Relaxed point defects in Nb2Mn2SiFe (Cmcm)

Each is one defect in a periodic cell, named by the atoms that it adds and removes. Nearby atoms may have rearranged, and its site needn't be the most stable one. Unless it was free, the lattice is the bulk crystal's, which may come from another functional.

One Nb vacancy (Fe8Mn16Nb15Si8, net moment 2.6 μB), relaxed in r2SCAN:
47
Lattice="-4.9321 0 -7.9016 -4.9321 0 7.9016 4.9321 8.3888 0" pbc="T T T"
Fe -4.924 0.017 -7.896
Mn -3.687 0.719 -5.912
Si -2.433 2.782 -5.897
Mn -1.227 4.909 -5.918
Si 0.017 6.979 -5.942
Nb -4.922 2.809 -4.427
Nb -2.458 6.989 -4.431
Fe -4.913 0.003 -3.947
Fe -2.319 4.162 -3.87
Nb -2.458 1.376 -3.471
Nb 0.047 5.649 -3.506
Si -4.93 1.418 -1.967
Mn -6.202 3.474 -1.978
Mn -3.682 3.486 -1.987
Si -2.44 5.619 -1.966
Mn -3.697 7.681 -1.961
Mn -1.216 7.681 -1.966
Mn 1.248 7.693 -1.965
Nb -7.455 1.432 -0.469
Nb -2.42 1.416 -0.46
Nb -4.922 5.579 -0.484
Nb 0.045 5.613 -0.412
Fe -2.298 4.122 -0.07
Fe -4.917 0.012 0
Fe 2.428 4.172 0.011
Nb -4.923 2.788 0.477
Nb -2.46 6.995 0.479
Nb 2.491 7.011 0.486
Mn 0.029 2.742 0.614
Mn -6.153 0.701 1.968
Mn -3.68 0.708 1.973
Mn -1.211 0.719 1.992
Si -2.47 2.784 1.982
Mn -3.68 4.903 1.954
Mn -1.213 4.883 1.992
Mn 1.247 4.887 2.011
Si 0.018 6.965 1.982
Nb -4.917 2.784 3.415
Nb -2.436 6.989 3.465
Fe 0.009 8.372 3.943
Fe -2.502 4.187 3.975
Nb -2.47 1.399 4.443
Nb 0.012 5.597 4.444
Si -4.952 1.395 5.91
Si -2.469 5.612 5.94
Mn -1.216 7.677 5.939
Mn -3.907 3.531 5.953

One Mn vacancy (Fe8Mn15Nb16Si8, net moment 1.3 μB), relaxed in r2SCAN:
47
Lattice="-4.9321 0 -7.9016 -4.9321 0 7.9016 4.9321 8.3888 0" pbc="T T T"
Si -2.499 2.772 -5.926
Mn -1.238 4.897 -5.926
Si 0.009 6.967 -5.926
Nb -4.942 2.818 -4.42
Nb -2.464 6.992 -4.436
Fe -4.808 0.043 -4.022
Fe -2.468 4.196 -3.945
Nb 0.001 5.597 -3.472
Nb -2.458 1.404 -3.414
Si -4.931 1.42 -1.982
Mn -6.163 3.486 -1.978
Mn -3.689 3.488 -1.964
Mn -1.231 3.486 -1.973
Si -2.459 5.615 -1.983
Mn -3.703 7.681 -1.974
Mn -1.223 7.686 -1.999
Mn 1.229 7.681 -1.976
Nb -7.39 1.404 -0.537
Nb -2.468 1.399 -0.468
Nb -4.931 5.597 -0.479
Nb 0.014 5.589 -0.486
Fe -4.954 0.007 0.005
Fe -2.458 4.197 0.002
Fe -9.74 0.043 0.071
Nb -2.426 6.949 0.438
Nb -4.942 2.795 0.485
Nb -0.01 2.818 0.47
Nb 2.468 6.992 0.485
Mn -6.321 0.672 1.975
Mn -3.732 0.723 1.975
Mn -1.221 0.716 1.975
Si -2.473 2.78 1.975
Mn -3.688 4.912 1.975
Mn -1.233 4.901 1.975
Mn 1.237 4.897 1.975
Si 0 6.971 1.975
Nb -4.942 2.795 3.466
Nb -2.426 6.949 3.513
Fe -4.954 0.007 3.946
Fe -2.458 4.197 3.949
Nb -2.468 1.399 4.419
Nb 0.014 5.589 4.437
Si -4.931 1.42 5.933
Mn -3.689 3.488 5.915
Si -2.459 5.615 5.934
Mn -1.223 7.686 5.95
Fe -2.468 4.196 7.896

One Fe vacancy (Fe7Mn16Nb16Si8, net moment 1.1 μB), relaxed in r2SCAN:
47
Lattice="-4.9321 0 -7.9016 -4.9321 0 7.9016 4.9321 8.3888 0" pbc="T T T"
Mn -3.709 0.677 -6.05
Si -2.474 2.771 -5.925
Mn -1.247 4.907 -5.922
Si 0 6.95 -5.94
Nb -4.932 2.785 -4.435
Nb -2.475 6.994 -4.422
Fe -4.932 0.011 -3.996
Fe -2.477 4.194 -3.951
Nb -2.475 1.395 -3.48
Nb 0 5.593 -3.475
Si -4.932 1.417 -1.985
Mn -6.165 3.491 -1.981
Mn -3.699 3.491 -1.981
Mn -1.247 3.482 -1.98
Si -2.474 5.618 -1.976
Mn -1.233 7.678 -1.991
Mn 1.233 7.678 -1.991
Mn -3.709 7.712 -1.852
Nb -7.341 1.424 -0.478
Nb -2.524 1.424 -0.478
Nb -4.932 5.557 -0.491
Nb 0 5.569 -0.483
Fe -4.932 0 0
Fe -2.466 4.194 0
Fe 2.466 4.194 0
Nb -4.932 2.82 0.483
Nb 0 2.832 0.491
Nb -2.408 6.965 0.478
Nb 2.408 6.965 0.478
Mn -1.223 0.677 1.852
Mn -6.165 0.711 1.991
Mn -3.699 0.711 1.991
Si -2.458 2.771 1.976
Mn -3.685 4.907 1.98
Mn -1.233 4.898 1.981
Mn 1.233 4.898 1.981
Si 0 6.972 1.985
Nb -4.932 2.796 3.475
Nb -2.457 6.994 3.48
Fe -2.455 4.194 3.951
Fe 0 8.378 3.996
Nb -2.457 1.395 4.422
Nb 0 5.604 4.435
Si -4.932 1.439 5.94
Mn -3.685 3.482 5.922
Si -2.458 5.618 5.925
Mn -1.223 7.712 6.05

One Si vacancy (Fe8Mn16Nb16Si7, net moment 0.8 μB), relaxed in r2SCAN:
47
Lattice="-4.9321 0 -7.9016 -4.9321 0 7.9016 4.9321 8.3888 0" pbc="T T T"
Mn -3.706 0.725 -5.926
Si -2.464 2.781 -5.926
Mn -1.231 4.902 -5.926
Si 0 6.977 -5.926
Nb -4.932 2.811 -4.42
Nb -2.407 7.001 -4.408
Fe -2.474 4.2 -3.955
Fe -4.932 0.016 -3.939
Nb -2.477 1.398 -3.464
Nb 0 5.586 -3.461
Si -4.932 1.412 -1.957
Mn -6.169 3.477 -1.969
Mn -3.695 3.477 -1.969
Mn -1.237 3.477 -1.982
Si -2.466 5.609 -1.975
Mn -3.703 7.681 -1.999
Mn -1.229 7.681 -1.952
Mn 1.229 7.681 -1.952
Nb -7.409 1.398 -0.487
Nb -2.455 1.398 -0.487
Nb -4.932 5.586 -0.49
Nb 0 5.588 -0.538
Fe 0 0.016 -0.011
Fe -2.458 4.2 0.004
Fe 2.458 4.2 0.004
Fe 0 8.315 0.051
Nb -4.932 2.78 0.488
Nb 0 2.811 0.469
Nb -2.525 7.001 0.457
Nb 2.525 7.001 0.457
Mn -6.167 0.647 1.975
Mn -3.697 0.647 1.975
Mn -1.226 0.725 1.975
Si -2.468 2.781 1.975
Mn -3.701 4.902 1.975
Mn -1.221 5.011 1.975
Mn 1.221 5.011 1.975
Nb -4.932 2.78 3.463
Nb -2.525 7.001 3.494
Fe -2.458 4.2 3.947
Fe 0 8.315 3.9
Nb -2.455 1.398 4.438
Nb 0 5.588 4.489
Si -4.932 1.412 5.908
Mn -3.695 3.477 5.919
Si -2.466 5.609 5.926
Mn -1.229 7.681 5.903
